Relaxed surfaces of MgHf12N6S12 (P-31m)

Miller indices refer to the conventional cell with roughly a = 6.2 Å, c = 15.6 Å. A slab's termination, or an adsorbate's site, needn't be the most stable one. Unless it was free, the lattice is the bulk crystal's, which may come from another functional.

A (0001) slab with O added as an adsorbate (24 Hf, 2 Mg, 12 N, 1 O and 24 S atoms), relaxed in r2SCAN with the first 49 atoms held:
63
Lattice="6.1886 0 0 0 10.7189 0 0 0 30.9269" pbc="T T F"
Mg 6.166 0 6.579
S 2.068 0 7.686
S 5.192 1.755 7.84
S 5.192 8.964 7.84
S 2.05 3.572 7.905
S 2.05 7.147 7.905
S 5.08 5.359 7.986
Hf 4.119 3.409 9.33
Hf 1.001 5.359 9.277
Hf 4.119 7.309 9.33
Hf 3.95 0 9.373
Hf 1.149 1.714 9.368
Hf 1.149 9.004 9.368
S 6.156 0 10.939
S 0.009 3.556 10.931
S 3.098 5.359 10.918
S 0.009 7.163 10.931
S 3.094 1.781 11.03
S 3.094 8.937 11.03
Hf 4.121 0 12.935
Hf 1.046 1.794 12.929
Hf 4.121 3.561 12.935
Hf 1.024 5.359 12.932
Hf 4.121 7.157 12.935
Hf 1.046 8.925 12.929
N 2.056 0 13.327
N 5.171 1.785 13.326
N 2.054 3.585 13.319
N 5.147 5.359 13.305
N 2.054 7.134 13.319
N 5.171 8.934 13.326
N 4.136 0 15.122
N 1.04 1.774 15.108
N 4.112 3.575 15.101
N 1.038 5.359 15.1
N 4.112 7.144 15.101
N 1.04 8.944 15.108
Hf 2.071 0 15.495
Hf 5.162 1.798 15.492
Hf 2.048 3.566 15.498
Hf 5.162 5.359 15.492
Hf 2.048 7.153 15.498
Hf 5.162 8.921 15.492
S 0.001 3.578 17.397
S 0.001 7.141 17.397
S 6.185 0 17.508
S 3.085 1.804 17.496
S 3.126 5.359 17.488
S 3.085 8.915 17.496
Hf 5.285 5.478 19.147
Hf 1.863 7.129 19.082
Hf 5.272 8.848 19.065
Hf 2.145 10.562 19.147
Hf 5.163 2.067 19.295
Hf 1.742 3.823 19.356
O 6.027 3.787 19.977
S 4.22 0.031 20.46
S 1.081 1.56 20.492
S 4.104 7.257 20.541
S 1.041 8.98 20.621
S 3.629 3.438 20.872
S 1.131 5.777 21.07
Mg 3.287 5.525 21.91

A (0001) slab with O added as an adsorbate (24 Hf, 2 Mg, 12 N, 1 O and 24 S atoms), relaxed in r2SCAN with the first 49 atoms held:
63
Lattice="6.1886 0 0 0 10.7189 0 0 0 30.9269" pbc="T T F"
Mg 6.166 0 6.579
S 2.068 0 7.686
S 5.192 1.755 7.84
S 5.192 8.964 7.84
S 2.05 3.572 7.905
S 2.05 7.147 7.905
S 5.08 5.359 7.986
Hf 4.119 3.409 9.33
Hf 1.001 5.359 9.277
Hf 4.119 7.309 9.33
Hf 3.95 0 9.373
Hf 1.149 1.714 9.368
Hf 1.149 9.004 9.368
S 6.156 0 10.939
S 0.009 3.556 10.931
S 3.098 5.359 10.918
S 0.009 7.163 10.931
S 3.094 1.781 11.03
S 3.094 8.937 11.03
Hf 4.121 0 12.935
Hf 1.046 1.794 12.929
Hf 4.121 3.561 12.935
Hf 1.024 5.359 12.932
Hf 4.121 7.157 12.935
Hf 1.046 8.925 12.929
N 2.056 0 13.327
N 5.171 1.785 13.326
N 2.054 3.585 13.319
N 5.147 5.359 13.305
N 2.054 7.134 13.319
N 5.171 8.934 13.326
N 4.136 0 15.122
N 1.04 1.774 15.108
N 4.112 3.575 15.101
N 1.038 5.359 15.1
N 4.112 7.144 15.101
N 1.04 8.944 15.108
Hf 2.071 0 15.495
Hf 5.162 1.798 15.492
Hf 2.048 3.566 15.498
Hf 5.162 5.359 15.492
Hf 2.048 7.153 15.498
Hf 5.162 8.921 15.492
S 0.001 3.578 17.397
S 0.001 7.141 17.397
S 6.185 0 17.508
S 3.085 1.804 17.496
S 3.126 5.359 17.488
S 3.085 8.915 17.496
Hf 1.983 0 19.089
Hf 5.18 1.762 19.07
Hf 2.097 3.596 19.09
Hf 2.097 7.123 19.09
Hf 5.181 8.956 19.07
S 0.951 5.359 20.411
S 4.129 -0.001 20.477
S 1.024 1.841 20.528
S 1.025 8.877 20.527
S 4.099 3.454 20.557
S 4.1 7.266 20.558
Hf 4.781 5.36 21.951
Mg 1.503 5.369 22.993
O 3.388 5.363 23.161

A (0001) slab (24 Hf, 2 Mg, 12 N and 24 S atoms), relaxed in r2SCAN with the first 49 atoms held:
62
Lattice="6.1886 0 0 0 10.7189 0 0 0 30.9269" pbc="T T F"
Mg 6.166 0 6.579
S 2.068 0 7.686
S 5.192 1.755 7.84
S 5.192 8.964 7.84
S 2.05 3.572 7.905
S 2.05 7.147 7.905
S 5.08 5.359 7.986
Hf 4.119 3.409 9.33
Hf 1.001 5.359 9.277
Hf 4.119 7.309 9.33
Hf 3.95 0 9.373
Hf 1.149 1.714 9.368
Hf 1.149 9.004 9.368
S 6.156 0 10.939
S 0.009 3.556 10.931
S 3.098 5.359 10.918
S 0.009 7.163 10.931
S 3.094 1.781 11.03
S 3.094 8.937 11.03
Hf 4.121 0 12.935
Hf 1.046 1.794 12.929
Hf 4.121 3.561 12.935
Hf 1.024 5.359 12.932
Hf 4.121 7.157 12.935
Hf 1.046 8.925 12.929
N 2.056 0 13.327
N 5.171 1.785 13.326
N 2.054 3.585 13.319
N 5.147 5.359 13.305
N 2.054 7.134 13.319
N 5.171 8.934 13.326
N 4.136 0 15.122
N 1.04 1.774 15.108
N 4.112 3.575 15.101
N 1.038 5.359 15.1
N 4.112 7.144 15.101
N 1.04 8.944 15.108
Hf 2.071 0 15.495
Hf 5.162 1.798 15.492
Hf 2.048 3.566 15.498
Hf 5.162 5.359 15.492
Hf 2.048 7.153 15.498
Hf 5.162 8.921 15.492
S 0.001 3.578 17.397
S 0.001 7.141 17.397
S 6.185 0 17.508
S 3.085 1.804 17.496
S 3.126 5.359 17.488
S 3.085 8.915 17.496
Hf 5.165 1.942 19.096
Hf 1.95 3.643 19.056
Hf 5.324 5.362 19.05
Hf 1.946 7.077 19.056
Hf 5.168 8.775 19.095
Hf 2.095 10.717 19.146
S 4.204 0 20.444
S 1.047 1.788 20.521
S 1.046 8.93 20.524
S 4.091 3.603 20.584
S 4.092 7.116 20.584
S 1.024 5.359 20.733
Mg 3.115 5.359 21.842
